Relaxed structures: amorphous SiO2/HfO2 with an oxide layer of 75% La and 25% Be

Each slab has the added oxide between SiO2 below and HfO2 above. Learned potentials melted, quenched and relaxed it. DFT then relaxed only its middle, for up to 12 steps.

A slab (Be2Hf24La6O107Si24), relaxed in r2SCAN:
163
Lattice="10.5 0 0 0 10.5 0 0 0 29" pbc="T T F"
O 7.549 8.555 5.336
O 9.002 6.321 5.517
O 10.416 8.448 5.473
O 5.518 10.246 5.68
O 6.22 2.295 5.868
Si 8.935 7.883 5.877
O 3.552 1.296 5.978
O 8.865 1.651 6.061
O 2.024 6.709 6.13
O 2.268 9.375 6.089
O 0.997 1.225 6.206
O 8.237 4.099 6.327
O 0.493 4.634 6.276
Si 5.123 1.172 6.358
Si 1.264 8.144 6.377
Si 6.49 9.203 6.415
Si 9.44 5.14 6.546
Si 2.34 0.419 6.612
Si 7.66 2.62 6.58
Si 10.136 1.412 7.031
Si 1.809 5.321 6.996
O 3.163 4.462 7.299
O 5.609 8.139 7.27
O 8.773 8.165 7.486
O 7.305 10.165 7.463
O 9.89 0.076 7.909
O 0.75 8.021 7.926
O 5.156 1.197 7.996
O 9.471 5.821 8.023
O 10.246 2.674 8.059
O 2.434 0.303 8.222
O 7.465 2.416 8.184
Si 8.641 9.618 8.188
O 1.423 5.681 8.549
O 5.323 3.706 8.696
Si 4.047 4.688 8.691
O 4.529 6.225 8.702
Si 0.167 6.698 8.722
Si 5.025 7.752 8.746
Si 6.013 2.256 8.893
O 3.753 8.69 9.163
Si 2.399 9.518 9.182
Si 9.914 2.907 9.716
O 6.251 7.923 9.737
O 8.928 9.359 9.787
O 3.245 4.582 10.036
O 0.581 3.992 10.061
O 8.612 3.659 10.22
O 10.299 7.201 10.192
O 1.213 9.398 10.175
O 5.999 1.687 10.405
O 10.217 1.613 10.711
Si 10.184 8.81 10.716
Si 1.974 4.077 10.852
O 2.427 2.539 11.086
Si 6.16 8.125 11.366
O 6.081 9.746 11.466
Si 5.725 0.78 11.766
La 9.251 5.26 11.815
O 4.699 7.505 11.767
O 4.117 0.866 12.141
O 1.676 5.081 12.061
O 7.396 7.426 12.077
O 10.151 8.89 12.261
Si 2.795 1.748 12.433
Si 10.448 1.671 12.353
O 1.415 0.885 12.691
O 6.572 1.23 13.05
O 0.136 3.164 12.969
O 9.263 1.021 13.219
Si 3.93 7.622 13.217
O 2.753 8.683 13.209
Be 7.852 0.412 13.575
O 3.12 2.874 13.57
O 8.359 5.213 13.655
O 3.354 6.141 13.766
Hf 2.105 4.606 14.009
O 5.159 7.811 14.299
La 0.896 9.376 14.402
La 7.585 7.25 14.454
O 7.915 9.684 14.535
O 0.4 5.024 14.999
O 10.006 7.543 15.131
La 5.12 2.431 15.214
La 9.528 2.776 15.246
O 0.618 1.207 15.55
O 7.337 1.458 15.689
O 6.081 4.732 15.665
Be 7.875 10.457 15.831
Si 10.216 6.179 15.931
O 2.838 4.614 15.957
La 4.281 6.553 16.043
O 2.319 8.076 16.047
O 3.361 1.457 16.125
O 8.744 5.662 16.396
Hf 1.774 1.297 17.265
O 8.515 10.405 17.262
O 0.522 3.13 17.389
Hf 7.164 4.753 17.36
O 0.594 6.288 17.362
O 5.831 10.367 17.419
O 5.808 2.998 17.548
O 8.415 3.026 17.477
O 6.269 6.569 17.535
O 0.61 9.962 17.483
Hf 1.963 4.522 17.841
Hf 7.157 1.353 17.867
Hf 2.02 8.596 17.903
O 3.916 7.957 18.336
O 2.965 10.349 18.379
O 2.86 2.793 18.455
O 3.732 5.216 18.571
Hf 9.679 10.121 18.942
O 8.923 8.247 19.019
Hf 4.833 9.915 18.98
Hf 9.768 3.047 19.085
O 8.731 4.955 19.068
Hf 4.66 3.221 19.151
Hf 5.185 6.637 19.178
Hf 9.885 6.577 19.161
O 0.581 1.343 19.414
O 8.516 1.329 19.406
O 5.68 1.352 19.547
O 6.051 4.741 19.558
O 0.812 4.758 19.562
O 0.973 8.06 19.558
O 6.032 8.389 19.683
O 4.801 3.056 21.234
O 10.053 3.06 21.224
O 4.802 6.553 21.233
O 10.053 6.552 21.223
O 4.806 10.053 21.232
O 10.056 10.052 21.223
O 2.08 3.048 21.425
O 7.327 3.052 21.429
O 2.08 6.548 21.428
O 7.329 6.551 21.429
O 2.083 10.049 21.422
O 7.33 10.051 21.424
Hf 0.971 1.297 21.707
Hf 6.218 1.3 21.717
Hf 0.967 4.798 21.71
Hf 6.215 4.802 21.719
Hf 0.97 8.297 21.708
Hf 6.218 8.302 21.717
Hf 3.551 3.047 22.818
Hf 8.805 3.051 22.811
Hf 3.552 6.547 22.818
Hf 8.806 6.549 22.812
Hf 3.553 10.047 22.815
Hf 8.807 10.049 22.809
O 2.406 1.296 23.239
O 4.848 1.301 23.189
O 7.661 1.3 23.239
O 10.1 1.303 23.177
O 2.405 4.796 23.241
O 4.846 4.802 23.192
O 7.659 4.801 23.242
O 10.099 4.803 23.185
O 2.406 8.299 23.239
O 4.848 8.3 23.188
O 7.66 8.302 23.24
O 10.101 8.3 23.18

A slab (Be2Hf24La6O107Si24), relaxed in r2SCAN:
163
Lattice="10.5 0 0 0 10.5 0 0 0 29" pbc="T T F"
O 5.884 4.93 5.244
O 6.747 2.186 5.33
O 7.482 9.965 5.396
O 4.007 6.961 5.528
O 6.456 7.503 5.542
O 4.28 2.982 5.692
O 2.08 8.963 5.736
O 2.395 1.121 5.812
Si 5.82 3.424 5.899
O 1.711 3.65 5.896
O 1.597 6.34 5.865
Si 5.43 6.338 5.971
Si 7.099 0.85 6.196
Si 2.645 7.499 6.218
Si 7.484 8.54 6.208
Si 2.865 2.581 6.333
O 9.919 5.189 6.315
O 8.898 7.745 6.254
Si 1.023 4.974 6.507
Si 1.762 10.338 6.566
O 0.201 0.15 6.896
O 5.765 0.5 7.096
Si 9.241 6.435 7.144
O 8.332 1.097 7.216
O 6.34 3.605 7.44
O 5.428 6.012 7.586
O 7.943 5.783 7.836
O 2.886 7.628 7.822
O 7.07 8.876 7.756
O 3.097 2.569 7.932
Si 9.657 0.679 8.026
O 2.472 10.2 8.01
O 1.308 4.886 8.109
Si 6.574 5.019 8.223
O 10.321 6.966 8.266
Si 6.027 9.979 8.346
Si 3.154 8.936 8.744
O 10.076 2.051 8.821
O 4.735 9.194 8.874
O 9.395 9.942 9.027
Si 0.37 5.687 9.186
Si 2.853 2.66 9.56
O 9.763 4.595 9.654
O 6.886 10.416 9.699
O 6.538 5.396 9.828
Si 9.485 3.017 9.981
O 7.868 7.885 10.086
O 2.67 1.244 10.222
O 7.908 2.876 10.215
O 1.85 3.823 10.182
O 2.542 8.561 10.203
Si 8.284 9.458 10.186
O 4.105 3.467 10.505
O 0.903 6.457 10.479
Si 7.194 6.576 10.86
La 6.019 1.938 11.053
O 3.272 6.034 11.142
Si 2.15 7.244 11.142
Si 2.937 4.451 11.256
La 0.756 0.333 11.39
O 10.199 2.554 11.367
O 9.007 9.914 11.515
O 6.027 7.251 11.763
O 8.245 5.895 11.857
O 1.733 7.852 12.545
O 2.441 4.058 12.737
O 6.244 0.639 12.825
La 8.941 3.992 12.764
O 6.782 3.109 12.999
O 1.864 0.027 13.206
Si 5.638 7.196 13.345
O 4.447 8.28 13.542
O 0.196 5.378 13.675
O 5.283 5.694 13.78
Si 6.872 1.694 13.861
Si 1.41 4.346 14.011
Hf 2.693 8.962 14.034
O 8.513 1.537 14.072
O 0.646 2.94 14.409
O 6.902 7.712 14.353
La 9.717 7.415 14.858
O 5.982 1.932 15.182
O 2.386 4.956 15.155
Hf 10.04 1.503 15.325
O 1.556 7.89 15.379
O 10.449 10.027 15.565
La 4.991 4.519 15.658
O 3.14 10.073 15.788
Si 6.501 8.068 15.952
O 6.134 9.622 16.125
O 5.227 7.162 16.336
Hf 4.889 0.681 16.447
O 3.771 2.575 16.49
O 10.284 6.128 16.517
O 9.022 2.374 16.633
O 7.825 7.468 16.747
Hf 1.787 6.018 16.775
Hf 1.409 9.563 16.874
O 3.733 5.62 17.483
O 1.226 1.069 17.614
O 6.776 4.559 17.625
Be 4.476 7.021 17.672
O 6.297 1.392 17.819
O 1.503 4.274 17.897
O 1.989 7.805 17.876
Hf 2.684 2.456 18.119
O 3.877 0.568 18.263
Hf 7.878 2.644 18.27
Hf 8.16 6.024 18.303
O 10.458 9.404 18.384
O 9.1 4.229 18.823
O 4.843 7.402 19.076
O 9.004 1.335 19.233
O 9.89 6.56 19.243
Hf 0.287 0.749 19.492
O 4.028 2.793 19.532
La 5.084 4.917 19.478
Hf 5.376 1.095 19.599
Hf 0.407 4.603 19.576
Hf 0.827 7.942 19.561
O 1.244 2.637 19.904
O 7.122 6.196 19.945
O 6.714 2.689 20.036
O 6.183 9.729 20.025
O 1.733 6.117 20.087
Be 5.537 8.318 20.06
O 1.621 9.754 20.155
O 0.356 0.986 21.699
O 5.607 0.983 21.701
O 0.352 4.473 21.709
O 5.603 4.473 21.703
O 0.354 7.972 21.698
O 5.605 7.974 21.696
O 2.88 0.976 21.89
O 8.13 0.98 21.897
O 2.877 4.472 21.903
O 8.128 4.477 21.906
O 2.876 7.97 21.887
O 8.127 7.978 21.894
Hf 1.76 2.724 22.189
Hf 7.012 2.727 22.191
Hf 1.76 6.221 22.188
Hf 7.012 6.226 22.185
Hf 1.765 9.724 22.176
Hf 7.015 9.728 22.184
Hf 4.346 0.973 23.28
Hf 9.6 0.977 23.283
Hf 4.348 4.471 23.285
Hf 9.596 4.476 23.292
Hf 4.345 7.971 23.275
Hf 9.596 7.976 23.281
O 0.388 9.728 23.643
O 5.636 9.724 23.648
O 0.388 2.723 23.662
O 3.197 2.719 23.715
O 5.636 2.725 23.66
O 8.448 2.726 23.719
O 0.387 6.228 23.66
O 3.198 6.226 23.711
O 5.636 6.225 23.652
O 8.447 6.231 23.713
O 3.197 9.721 23.701
O 8.449 9.727 23.712

A slab (Be2Hf24La6O107Si24), relaxed in r2SCAN:
163
Lattice="10.5 0 0 0 10.5 0 0 0 29" pbc="T T F"
O 0.84 8.941 5.18
O 9.098 7.178 5.423
O 3.725 9.862 5.444
O 5.346 7.885 5.499
O 6.382 10.398 5.634
O 1.665 0.791 5.747
O 8.989 4.465 5.685
O 8.192 1.866 5.84
O 2.261 3.598 5.912
O 4.191 5.452 5.876
O 6.791 5.821 5.9
Si 2.143 9.735 5.885
Si 9.937 8.491 5.959
O 8.937 9.77 6.049
Si 5.168 9.394 6.067
Si 8.383 5.905 6.169
Si 7.77 0.373 6.348
Si 5.375 6.476 6.298
Si 1.586 2.216 6.509
Si 9.028 3.075 6.537
O 0.037 2.566 6.715
Si 2.922 4.879 6.703
O 1.899 6.135 6.942
O 2.336 8.826 7.246
O 10.449 7.977 7.414
Si 1.474 7.513 7.722
O 5.347 9.317 7.696
O 8.534 5.994 7.795
O 7.542 0.557 7.944
O 2.355 1.893 7.896
O 5.153 6.781 7.895
O 8.458 3.424 8.035
O 3.437 4.273 8.134
Si 5.214 8.133 8.81
O 10.031 0.361 8.943
Si 2.932 2.97 8.949
Si 8.52 4.809 8.905
Si 8.412 0.282 9.289
O 1.682 7.464 9.324
O 9.895 5.202 9.646
O 4.078 2.193 9.794
O 7.198 4.767 9.79
O 6.414 7.729 9.841
O 4.004 8.49 9.803
O 8.341 9.256 9.826
O 1.915 10.143 9.852
O 1.857 3.571 10.08
Si 0.462 0.259 10.247
Si 2.46 8.627 10.161
O 8.116 1.307 10.468
Si 7.68 8.138 10.769
O 0.376 1.69 11.01
O 4.814 5.324 10.955
Si 6.21 4.616 11.054
O 5.552 0.381 11.207
Si 4.85 1.85 11.175
Si 9.969 5.752 11.179
O 8.77 6.95 11.188
O 6.067 2.963 11.321
Si 0.907 3.17 11.363
O 10.467 9.785 11.472
O 9.992 4.021 11.708
O 2.216 8.352 11.756
O 0.825 6.129 11.869
O 7.054 8.82 12.143
O 7.267 4.952 12.281
La 8.282 2.383 12.36
O 3.993 2.019 12.521
La 3.097 5.375 12.502
Si 1.117 9.334 12.534
Si 6.064 10.085 12.569
O 1.742 3.096 12.729
O 2.109 0.073 12.913
Be 2.538 1.72 13.243
O 4.776 9.703 13.445
O 7.039 0.572 13.473
O 5.16 4.695 13.716
O 0.316 8.632 13.747
Be 3.3 9.823 13.802
Si 6.739 4.99 13.874
O 7.437 3.593 14.463
O 2.727 6.184 14.548
La 5.191 2.361 14.71
O 7.37 6.221 14.689
O 2.801 1.567 14.807
O 2.611 9.213 15.084
La 8.755 9.337 15.057
Hf 1.266 7.325 15.172
O 0.408 5.39 15.512
O 9.71 0.382 16.212
O 9.872 7.772 16.165
O 4.662 3.922 16.264
La 8.837 5.331 16.293
Hf 2.75 0.265 16.365
O 4.639 0.909 16.447
La 2.482 4.767 16.693
O 1.818 7.031 17.064
O 1.605 1.789 17.541
O 1.459 9.633 17.75
O 4.006 9.328 17.765
O 6.743 6.016 17.9
O 4.207 6.066 17.865
O 6.287 2.381 18.03
O 6.604 9.47 17.967
Hf 0.005 0.553 18.067
Hf 5.324 4.356 18.059
Hf 0.342 7.747 18.204
Hf 5.29 0.551 18.289
Hf 5.2 7.704 18.387
O 8.571 4.007 18.563
O 9.513 6.367 18.578
O 9.503 9.222 18.585
O 3.66 3.574 18.729
O 8.894 1.033 19.179
O 3.727 0.753 19.48
Hf 7.659 2.551 19.503
Hf 7.894 5.798 19.527
Hf 2.241 2.467 19.554
Hf 2.723 9.402 19.565
Hf 7.844 9.603 19.557
O 6.905 7.708 19.884
O 1.248 7.973 19.938
O 4.163 8.049 19.944
O 1.139 0.653 19.96
O 6.523 0.669 20.011
O 1.086 3.922 19.971
O 6.448 4.274 19.996
O 7.705 2.479 21.646
O 7.708 5.965 21.646
O 7.703 9.466 21.645
O 2.457 2.467 21.654
O 2.458 5.973 21.653
O 2.455 9.47 21.654
O 5.179 2.472 21.841
O 10.431 2.472 21.84
O 5.182 5.97 21.839
O 10.434 5.973 21.845
O 5.177 9.472 21.841
O 10.429 9.472 21.84
Hf 1.048 0.721 22.136
Hf 6.295 0.722 22.129
Hf 1.051 4.221 22.137
Hf 6.302 4.221 22.131
Hf 1.05 7.722 22.138
Hf 6.297 7.721 22.128
Hf 3.716 2.469 23.236
Hf 8.963 2.471 23.23
Hf 3.719 5.969 23.234
Hf 8.963 5.969 23.232
Hf 3.713 9.469 23.237
Hf 8.961 9.469 23.229
O 2.422 0.72 23.608
O 7.671 0.722 23.594
O 2.427 4.223 23.606
O 7.674 4.223 23.607
O 2.425 7.722 23.61
O 7.673 7.718 23.598
O 4.865 0.721 23.661
O 10.112 0.721 23.658
O 4.869 4.22 23.659
O 10.116 4.219 23.66
O 4.867 7.72 23.658
O 10.113 7.722 23.662

A slab (Be2Hf24La6O107Si24), relaxed in r2SCAN:
163
Lattice="10.5 0 0 0 10.5 0 0 0 29" pbc="T T F"
O 9.739 0.756 5.154
O 1.187 9.284 5.284
O 9.006 8.667 5.482
O 8.738 3.546 5.581
O 8.251 6.157 5.566
Si 10.173 9.781 5.74
O 2.245 6.961 5.941
O 3.973 8.956 5.883
O 6.047 0.08 5.999
Si 9.345 2.083 6.065
O 5.645 2.652 6.09
O 3.972 4.904 6.09
O 6.487 8.022 6.152
Si 2.411 8.58 6.155
Si 8.047 7.609 6.279
Si 8.325 4.835 6.503
O 3.032 2.526 6.608
Si 5.438 9.182 6.558
O 0.265 2.458 6.731
Si 4.377 3.445 6.722
Si 6.451 1.424 6.803
O 8.058 1.578 6.925
Si 2.793 5.747 6.869
O 1.712 4.614 7.341
O 6.914 4.845 7.349
Si 1.647 2.975 7.363
O 10.213 9.863 7.361
O 9.506 5.06 7.615
O 2.159 9.079 7.691
O 8.411 7.379 7.888
O 3.34 6.514 8.182
O 5.422 9.258 8.201
O 5.941 1.275 8.335
O 4.755 3.789 8.282
O 0.404 7.352 8.285
Si 0.667 8.96 8.305
Si 9.608 6.411 8.513
Si 6.05 4.673 8.73
O 1.731 2.239 8.792
Si 6.256 10.372 9.105
O 7.882 10.178 9.232
O 5.434 6.002 9.429
Si 3.848 6.229 9.669
O 0.067 9.391 9.759
O 9.953 1.369 9.924
O 6.857 4.014 10.015
O 9.27 6.215 10.041
Si 9.26 10.389 10.107
Si 0.983 1.866 10.158
O 2.953 5.013 10.281
O 3.645 7.505 10.636
O 5.628 10.485 10.576
O 1.898 0.702 10.842
O 1.028 3.212 11.036
Si 1.863 4.552 11.389
Si 7.183 4.26 11.636
O 0.74 5.7 11.637
Si 9.612 5.793 11.563
O 8.941 10.057 11.633
O 8.825 4.405 11.801
Si 5.344 10.397 12.141
Si 3.671 7.919 12.193
Si 2.431 0.213 12.286
O 6.503 5.553 12.294
O 2.459 9.042 12.34
O 5.066 8.796 12.444
O 3.971 0.692 12.517
O 6.835 2.906 12.507
O 9.19 6.957 12.586
O 2.62 4.262 12.762
La 10.331 9.017 12.973
O 6.53 0.392 13.098
O 3.618 6.737 13.239
O 1.425 0.675 13.424
Be 3.453 5.246 13.647
La 6.969 7.46 13.6
Si 6.864 1.877 13.76
O 8.234 1.863 14.647
O 8.873 8.839 14.601
La 2.137 2.758 14.671
O 5.67 2.141 14.842
O 3.728 4.432 14.905
O 0.117 3.771 15.12
O 6.346 6.332 15.435
O 5.743 8.932 15.37
Be 9.923 5.152 15.482
O 8.502 4.679 15.971
La 5.646 4.254 16.105
O 2.741 0.992 16.191
Hf 9.182 2.705 16.213
La 5.074 0.351 16.377
O 10.183 6.405 16.397
La 9.063 9.297 16.728
Hf 5.541 7.555 16.787
O 10.434 1.191 16.979
O 4.339 5.981 17.251
O 7.32 0.29 17.453
O 4.059 8.819 17.454
O 7.584 3.082 17.6
Hf 1.736 0.441 17.767
O 10.335 3.825 17.826
Hf 9.184 5.479 17.837
O 7.232 8.135 17.759
O 0.732 9.147 17.807
O 4.115 3.513 18.014
O 3.793 0.527 18.668
O 7.29 5.629 18.673
Hf 3.863 5.527 19.093
O 9.483 7.09 19.14
O 1.719 1.855 19.216
O 2.482 7.141 19.315
Hf 7.369 0.456 19.373
Hf 3.946 8.927 19.403
Hf 3.841 2.404 19.545
Hf 0.027 2.876 19.546
Hf 7.217 3.6 19.459
O 5.235 7.189 19.453
Hf 0.745 8.071 19.479
O 5.929 1.922 19.632
Hf 7.316 7.526 19.606
O 8.83 1.86 19.664
O 8.736 9.502 19.907
O 2.353 4.329 19.98
O 9.121 4.421 20.014
O 2.037 9.629 19.998
O 5.829 9.626 19.988
O 5.407 4.457 20.057
O 0.325 3.12 21.623
O 3.85 3.12 21.626
O 7.338 3.118 21.629
O 0.34 8.37 21.621
O 3.86 8.372 21.619
O 7.35 8.369 21.624
O 0.341 0.398 21.814
O 3.845 0.399 21.812
O 7.344 0.399 21.821
O 0.342 5.646 21.821
O 3.848 5.647 21.822
O 7.344 5.649 21.827
Hf 2.093 4.54 22.106
Hf 5.596 4.534 22.115
Hf 9.09 4.533 22.112
Hf 2.094 9.789 22.099
Hf 5.596 9.785 22.102
Hf 9.092 9.784 22.105
Hf 0.337 1.871 23.206
Hf 3.842 1.87 23.207
Hf 7.34 1.871 23.214
Hf 0.346 7.123 23.207
Hf 3.851 7.125 23.206
Hf 7.348 7.125 23.213
O 2.091 0.73 23.624
O 5.588 0.725 23.63
O 9.093 0.725 23.632
O 2.084 3.17 23.573
O 5.59 3.167 23.591
O 9.084 3.168 23.59
O 2.097 5.983 23.63
O 5.595 5.979 23.638
O 9.099 5.978 23.636
O 2.101 8.423 23.57
O 5.601 8.421 23.582
O 9.097 8.42 23.584

A slab (Be2Hf24La6O107Si24), relaxed in r2SCAN:
163
Lattice="10.5 0 0 0 10.5 0 0 0 29" pbc="T T F"
O 8.508 2.124 5.311
O 8 7.351 5.321
O 0.157 7.94 5.278
O 2.84 7.321 5.361
O 0.565 1.267 5.465
O 5.411 6.386 5.526
O 2.162 9.77 5.475
O 5.884 2.443 5.55
O 3.276 1.653 5.681
O 7.429 4.682 5.679
O 9.048 9.944 5.676
Si 9.534 1 5.944
Si 1.643 8.293 5.858
Si 9.2 8.319 5.927
Si 7.337 3.072 5.984
Si 6.974 6.236 5.997
Si 1.981 0.748 6.09
Si 3.934 6.487 6.22
O 3.195 5.057 6.445
Si 4.66 1.943 6.5
O 4.979 0.571 7.316
O 9.583 1.3 7.547
O 9.196 7.953 7.53
O 1.437 8.235 7.455
O 7.467 2.858 7.592
O 4.41 3.12 7.589
O 7.012 6.582 7.598
O 1.915 0.639 7.736
Si 3.121 4.091 7.733
O 4.149 7.168 7.662
O 1.792 3.168 7.865
O 7.395 0.229 8.162
Si 8.22 1.629 8.35
Si 5.835 0.018 8.569
Si 8.152 7.243 8.559
Si 1.863 1.843 8.827
O 5.798 8.888 8.759
Si 4.458 8.001 9
Si 1.776 8.217 9.043
O 3.442 4.768 9.135
O 3.207 9.016 9.149
O 1.945 6.708 9.618
O 3.146 1.866 9.757
O 0.633 2.015 9.858
O 8.534 1.972 9.89
O 5.451 0.715 9.97
O 8.461 7.054 10.024
O 0.714 8.822 10.099
O 4.472 6.945 10.204
Si 3.209 5.885 10.276
Si 9.835 2.526 10.713
O 9.748 4.189 10.738
Si 4.33 1.537 10.823
O 6.573 5.797 11.425
O 4.77 2.876 11.532
Si 7.639 6.952 11.54
O 2.985 5.188 11.685
O 7.144 8.446 11.715
Si 1.124 8.857 11.706
O 2.754 8.758 11.858
O 3.519 0.739 11.988
O 10.132 2.194 12.247
Si 9.329 4.753 12.246
O 0.579 10.257 12.246
La 1.991 3.239 12.44
O 8.939 6.346 12.355
Si 3.515 9.823 12.833
O 8.111 3.906 12.851
O 0.594 7.846 12.879
Be 6.214 8.583 12.918
La 5.738 4.387 12.975
O 0.169 4.728 13.19
O 5.004 9.442 13.167
O 6.655 7.603 14.025
Hf 0.139 9.728 14.142
O 8.786 10.35 14.132
O 2.563 10.105 14.161
La 8.667 2.18 14.38
O 2.852 2.756 14.469
Hf 0.272 6.409 14.489
O 6.447 2.873 14.633
O 4.703 5.833 14.831
O 1.923 5.811 15.202
Si 5.946 6.789 15.216
O 10.164 8.191 15.292
O 0.506 0.722 15.543
Hf 2.651 1.16 15.528
O 7.091 5.767 15.736
O 9.615 5.436 15.825
La 7.755 9.333 16.047
O 7.657 1.155 16.322
O 5.685 7.905 16.347
O 4.47 0.993 16.402
Hf 3.383 5.21 16.437
Hf 5.96 2.312 16.483
Si 8.351 5.844 16.748
O 5.048 4.078 17.108
O 1.949 1.883 17.236
O 8.485 7.357 17.381
Hf 0.058 1.019 17.634
O 3.344 6.744 17.625
O 3.263 9.468 17.672
Be 4.396 0.126 17.818
O 2.396 4.312 17.938
O 8.019 4.809 17.95
O 9.397 9.874 18.006
O 9.633 2.603 18.084
O 5.828 9.854 18.133
Hf 4.905 7.931 18.253
O 6.289 2.3 18.454
O 5.692 6.244 18.924
Hf 2.524 2.601 19.09
Hf 5.962 4.283 19.131
O 10.216 6.094 19.115
Hf 9.457 8.073 19.061
O 3.789 0.943 19.157
O 1.111 0.857 19.328
Hf 9.469 4.197 19.343
Hf 2.507 9.853 19.481
La 7.115 0.525 19.581
La 2.069 6.034 19.571
O 0.897 8.474 19.829
O 4.179 3.603 19.928
O 0.884 3.588 19.986
O 3.972 8.445 20.003
O 7.852 8.62 19.98
O 7.731 3.529 20.074
O 2.511 4.747 21.624
O 9.509 4.748 21.619
O 6.008 4.754 21.621
O 2.512 9.996 21.623
O 6.009 10.003 21.619
O 9.506 9.999 21.62
O 2.509 2.218 21.815
O 6.008 2.226 21.814
O 9.51 2.221 21.815
O 2.509 7.468 21.817
O 6.009 7.476 21.82
O 9.509 7.471 21.81
Hf 0.76 3.335 22.105
Hf 4.258 3.339 22.105
Hf 7.759 3.34 22.102
Hf 0.759 8.585 22.102
Hf 4.257 8.588 22.107
Hf 7.76 8.59 22.103
Hf 2.508 0.749 23.207
Hf 6.008 0.753 23.203
Hf 9.507 0.75 23.205
Hf 2.508 5.999 23.208
Hf 6.008 6.002 23.208
Hf 9.508 6.001 23.202
O 0.758 1.897 23.634
O 4.258 1.898 23.631
O 7.758 1.9 23.628
O 0.759 4.705 23.576
O 4.26 4.707 23.58
O 7.759 4.707 23.576
O 0.756 7.148 23.631
O 4.256 7.148 23.635
O 7.762 7.15 23.63
O 0.757 9.955 23.574
O 4.26 9.957 23.58
O 7.759 9.957 23.578

A slab (Be2Hf24La6O107Si24), relaxed in r2SCAN:
163
Lattice="10.5 0 0 0 10.5 0 0 0 29" pbc="T T F"
O 2.934 7.616 5.098
O 2.021 5.082 5.252
O 2.283 10.496 5.466
O 10.009 3.853 5.617
O 4.697 5.555 5.657
Si 3.159 6.142 5.782
O 1.854 2.555 5.872
O 7.084 4.106 5.873
Si 2.674 8.983 5.98
Si 1.091 3.98 6.05
O 6.705 0.15 6.231
O 4.266 1.364 6.438
O 9.384 10.019 6.427
Si 2.622 1.268 6.45
Si 8.585 3.684 6.464
Si 6.032 5.204 6.546
O 4.204 9.258 6.558
Si 5.177 0.056 6.837
O 8.49 2.088 6.807
O 6.965 6.523 6.8
O 1.292 8.655 6.812
Si 8.154 0.487 6.958
O 9.471 7.399 7.03
Si 10.236 8.835 7.223
O 2.877 6.383 7.37
O 1.141 4.42 7.617
O 8.774 4.814 7.644
Si 8.352 6.4 7.662
O 2.164 1.002 8.01
O 5.543 4.683 8.02
Si 2.068 5.465 8.433
O 5.476 10.496 8.4
O 8.065 0.122 8.536
O 10.206 9.215 8.804
O 8.212 6.992 9.169
O 3.241 4.753 9.296
Si 1.399 1.08 9.448
Si 4.848 4.847 9.465
O 1.055 6.17 9.467
Si 9.279 10.29 9.523
O 10.249 1.1 9.625
Si 5.665 10.308 10.009
O 5.278 6.249 10.118
O 6.013 8.745 10.178
O 1.792 10.227 10.244
O 1.931 2.384 10.255
O 5.292 3.633 10.448
Si 8.534 7.672 10.599
O 6.792 0.802 10.69
O 4.274 0.018 10.822
O 8.767 9.35 10.77
O 9.947 4.617 11.04
Si 0.455 5.909 10.974
Si 5.814 7.415 11.108
O 9.972 7.223 11.192
Si 2.84 10.203 11.485
O 7.366 7.181 11.585
Si 2.075 2.538 11.874
Si 7.281 1.437 12.137
O 8.475 2.615 12.085
Si 5.073 3.496 12.058
O 1.538 5.909 12.113
O 3.397 3.414 12.272
O 4.811 7.592 12.32
O 2.461 1.046 12.414
Si 9.714 3.704 12.388
O 0.664 2.918 12.544
O 2.368 9.076 12.5
O 5.921 2.227 12.626
O 5.512 4.717 12.956
La 10.491 9.023 13.028
O 7.72 0.324 13.195
La 3.412 5.848 13.522
O 9.415 4.611 13.69
Be 5.028 8.414 13.662
O 5.021 10.002 13.729
O 9.62 7.575 14.34
O 6.312 7.995 14.556
O 10.231 0.046 14.748
O 3.736 7.923 14.707
La 3.007 10.431 14.67
La 7.206 3.71 14.888
Hf 6.691 10.118 14.916
O 9.022 2.386 15.233
Hf 10.15 6.037 15.339
O 1.329 1.995 15.359
O 1.699 6.107 15.37
Si 10.274 1.48 15.524
O 4.656 5.509 15.534
O 1.417 8.838 15.462
O 6.092 1.464 15.668
Be 2.351 7.595 15.727
Hf 5.158 7.355 16.113
O 8.492 5.282 16.27
O 8.232 9.637 16.28
Hf 10.24 9.283 16.617
O 5.702 9.353 16.592
O 3.61 2.839 16.739
O 3.089 0.292 16.934
O 10.267 7.274 17.029
O 10.433 0.978 17.132
O 3.226 7.612 17.129
O 6.682 3.617 17.239
Hf 1.932 1.925 17.325
Hf 5.418 2.116 17.509
O 1.04 3.73 17.643
La 3.275 5.032 17.588
O 5.437 6.105 17.951
Hf 7.561 5.289 18.077
Hf 7.173 9.43 18.102
O 1.057 9.511 18.328
O 7.449 7.313 18.373
Hf 3.131 9.372 18.371
O 6.335 0.728 18.692
O 9.191 9.508 18.669
O 5.05 8.903 18.862
O 4.604 3.363 19.002
O 9.369 5.133 19.291
La 0.215 7.247 19.346
O 1.379 1.821 19.499
Hf 0.292 3.7 19.48
O 3.636 0.48 19.591
Hf 10.37 0.285 19.66
O 1.724 5.163 19.712
Hf 5.661 7.231 19.669
O 2.5 8.172 19.913
O 9.279 1.914 20.008
O 6.984 4.705 19.987
O 7.023 9.078 20.166
Hf 5.386 10.417 20.588
O 4.415 5.802 20.713
Hf 5.319 3.802 20.764
O 6.169 2.03 21.112
O 6.861 6.91 21.244
O 4.775 8.464 21.364
O 1.247 10.273 21.363
O 0.883 3.628 21.488
O 1.101 6.888 21.503
O 9.258 10.247 21.486
Hf 2.459 1.636 21.625
Hf 8.098 5.316 21.742
O 9.144 7.106 21.741
Hf 8.065 1.493 21.777
O 3.507 3.454 21.777
Hf 2.401 5.249 21.802
Hf 2.69 8.673 21.811
O 3.686 0.097 22.049
O 8.753 3.412 21.982
Hf 7.761 8.616 22.148
O 6.758 10.409 22.146
O 6.189 4.829 22.522
Hf 5.315 6.693 22.601
O 3.32 6.839 22.863
Hf 0.066 10.346 23.076
Hf 10.39 3.461 23.182
Hf 0.004 6.999 23.201
O 1.278 1.678 23.288
O 1.359 8.724 23.442
O 9.274 1.496 23.47
O 1.27 5.103 23.511
O 9.294 5.287 23.523
O 6.591 7.819 23.553
O 9.332 8.756 23.626
